Relaxed crystal structures

Sb2F5 (Cmmm), relaxed in r2SCAN+rVV10:
{"group": "Cmmm", "cell": {"a": 7.787, "b": 8.64, "c": 4.357}, "sites": [["Sb", "4g", 0.2811, 0, 0], ["F", "2a", 0, 0, 0], ["F", "4e", 0.25, 0.25, 0], ["F", "4h", 0.2664, 0, 0.5]]}

Sb2F5 (C2), relaxed in r2SCAN+rVV10:
{"group": "C2", "cell": {"a": 7.278, "b": 4.442, "c": 42.167, "beta": 94.26}, "sites": [["Sb", "4c", 0.6617, 0.215, 0.482], ["Sb", "4c", 0.2347, -0.022, 0.0443], ["F", "4c", 0.4978, 0.119, 0.0442], ["F", "4c", 0.3114, 0.6778, 0.0137], ["F", "4c", 0.3378, 0.6773, 0.0747], ["Sb", "4c", 0.8424, -0.022, 0.1328], ["F", "4c", 0.5793, 0.119, 0.1328], ["F", "4c", 0.7392, 0.6773, 0.1023], ["F", "4c", 0.7657, 0.6782, 0.1633], ["Sb", "4c", 0.3127, -0.0222, 0.2213], ["F", "4c", 0.5757, 0.1188, 0.2212], ["F", "4c", 0.389, 0.6783, 0.1907], ["F", "4c", 0.4159, 0.6759, 0.2516], ["Sb", "4c", 0.9225, -0.021, 0.3097], ["F", "4c", 0.6592, 0.1201, 0.3097], ["F", "4c", 0.8188, 0.6754, 0.2796], ["F", "4c", 0.8459, 0.6833, 0.3407], ["Sb", "4c", 0.4066, -0.0165, 0.3978], ["F", "4c", 0.667, 0.1335, 0.3934], ["F", "4c", 0.4786, 0.6882, 0.3669], ["F", "4c", 0.5103, 0.6937, 0.4285]]}

Sb2F5 (C2/c), relaxed in r2SCAN+rVV10:
{"group": "C2/c", "cell": {"a": 7.309, "b": 4.685, "c": 27.775, "beta": 103.24}, "sites": [["Sb", "8f", -0.0249, 0.1662, 0.0436], ["F", "8f", 0.2346, 0.3468, 0.0457], ["F", "8f", 0.1082, 0.8773, 0.0881], ["Sb", "8f", 0.7182, 0.1721, 0.1824], ["F", "8f", 0.465, 0.3181, 0.1847], ["F", "8f", 0.5877, 0.8767, 0.1381], ["F", "8f", 0.682, 0.9054, 0.2334]]}

Sb2F5 (P21), relaxed in r2SCAN+rVV10:
{"group": "P2_1", "cell": {"a": 7.172, "b": 4.475, "c": 14.397, "beta": 93.51}, "sites": [["Sb", "2a", 1.0399, 0.1734, 0.0661], ["F", "2a", 0.3174, 0.1722, 0.0247], ["Sb", "2a", 0.5474, 0.5, 0.1264], ["F", "2a", 0.7799, 0.6187, 0.1902], ["F", "2a", 0.7082, 0.1901, 0.0686], ["F", "2a", 0.5058, 0.1509, 0.2049], ["Sb", "2a", 0.5198, -0.0586, 0.3725], ["F", "2a", 0.2548, 0.0944, 0.3651], ["F", "2a", 0.4251, 0.6495, 0.2778], ["F", "2a", 0.4188, 0.6518, 0.4588], ["Sb", "2a", 0.0049, 0.4265, 0.3689], ["F", "2a", 0.7417, 0.5611, 0.3888], ["F", "2a", 0.8974, 0.1227, 0.2871], ["F", "2a", 0.9522, 0.1367, 0.4643]]}

Sb2F5 (C2), relaxed in r2SCAN+rVV10:
{"group": "C2", "cell": {"a": 7.287, "b": 4.461, "c": 41.69, "beta": 93.51}, "sites": [["Sb", "4c", 0.3242, 0.2, 0.4821], ["Sb", "4c", 0.2303, -0.0266, 0.0446], ["F", "4c", 0.4924, 0.1141, 0.0446], ["F", "4c", 0.3089, 0.6736, 0.0138], ["F", "4c", 0.3305, 0.6737, 0.0754], ["Sb", "4c", 0.8319, -0.0266, 0.1338], ["F", "4c", 0.5699, 0.1141, 0.1338], ["F", "4c", 0.7318, 0.6737, 0.103], ["F", "4c", 0.7533, 0.6735, 0.1646], ["Sb", "4c", 0.2923, -0.0266, 0.223], ["F", "4c", 0.5544, 0.1142, 0.223], ["F", "4c", 0.371, 0.6735, 0.1923], ["F", "4c", 0.3925, 0.6742, 0.2539], ["Sb", "4c", 0.893, -0.0267, 0.3123], ["F", "4c", 0.6307, 0.1149, 0.3121], ["F", "4c", 0.793, 0.6744, 0.2814], ["F", "4c", 0.8138, 0.6742, 0.343], ["Sb", "4c", 0.3539, -0.0276, 0.4018], ["F", "4c", 0.6179, 0.122, 0.4011], ["F", "4c", 0.4348, 0.6743, 0.3712], ["F", "4c", 0.4562, 0.6852, 0.4333]]}

Sb2F5 (P2), relaxed in r2SCAN+rVV10:
{"group": "P2", "cell": {"a": 16.53, "b": 4.421, "c": 16.111, "beta": 89.04}, "sites": [["Sb", "2e", 0.0685, 0.5316, 0.9416], ["Sb", "2e", 0.1197, 0.032, 0.0485], ["F", "2e", 0.2343, 0.029, 0.0033], ["Sb", "2e", 0.5293, -0.0057, 0.8596], ["F", "2e", 0.6273, 0.1588, 0.8046], ["F", "2e", 0.5282, 0.6931, 0.7674], ["F", "2e", 0.6007, 0.6778, 0.904], ["Sb", "2e", 0.9288, 0.0357, 0.6624], ["F", "2e", 0.0217, 0.1549, 0.5883], ["F", "2e", 0.9133, 0.709, 0.5847], ["F", "2e", 0.0041, 0.7722, 0.7166], ["Sb", "2e", 0.3283, -0.0057, 0.4664], ["F", "2e", 0.4131, 0.1138, 0.3847], ["F", "2e", 0.2908, 0.6975, 0.3829], ["F", "2e", 0.4013, 0.6658, 0.4954], ["Sb", "2e", 0.7474, -0.0322, 0.2465], ["F", "2e", 0.8376, 0.0812, 0.1773], ["F", "2e", 0.7279, 0.6311, 0.1673], ["F", "2e", 0.8158, 0.651, 0.2955], ["Sb", "2e", 0.3304, 0.4513, 0.9609], ["F", "2e", 0.4318, 0.6033, 0.9099], ["F", "2e", 0.3371, 0.1357, 0.8754], ["F", "2e", 0.4044, 0.1629, 0.0155], ["Sb", "2e", 0.7245, 0.5762, 0.7634], ["F", "2e", 0.8385, 0.6951, 0.738], ["F", "2e", 0.7535, 0.2057, 0.7058], ["F", "2e", 0.7702, 0.4285, 0.8674], ["Sb", "2e", 0.1325, 0.5, 0.5666], ["F", "2e", 0.2458, 0.6282, 0.541], ["F", "2e", 0.1485, 0.2189, 0.4721], ["F", "2e", 0.1803, 0.1562, 0.6244], ["Sb", "2e", 0.5325, 0.491, 0.3587], ["F", "2e", 0.6409, 0.6119, 0.3229], ["F", "2e", 0.5425, 0.1893, 0.2706], ["F", "2e", 0.5815, 0.155, 0.4234]]}

Sb2F5 (Pnnm), relaxed in r2SCAN+rVV10:
{"group": "Pnnm", "cell": {"a": 6.464, "b": 16.523, "c": 4.135}, "sites": [["Sb", "4g", 0.193, 0.0477, 0], ["Sb", "4g", 0.1994, 0.3096, 0], ["F", "4g", 0.0489, 0.1539, 0], ["F", "4g", 0.0994, 0.6946, 0], ["F", "4g", 0.181, 0.4272, 0], ["F", "4g", 0.3736, 0.8278, 0], ["F", "4g", 0.3814, 0.5689, 0]]}
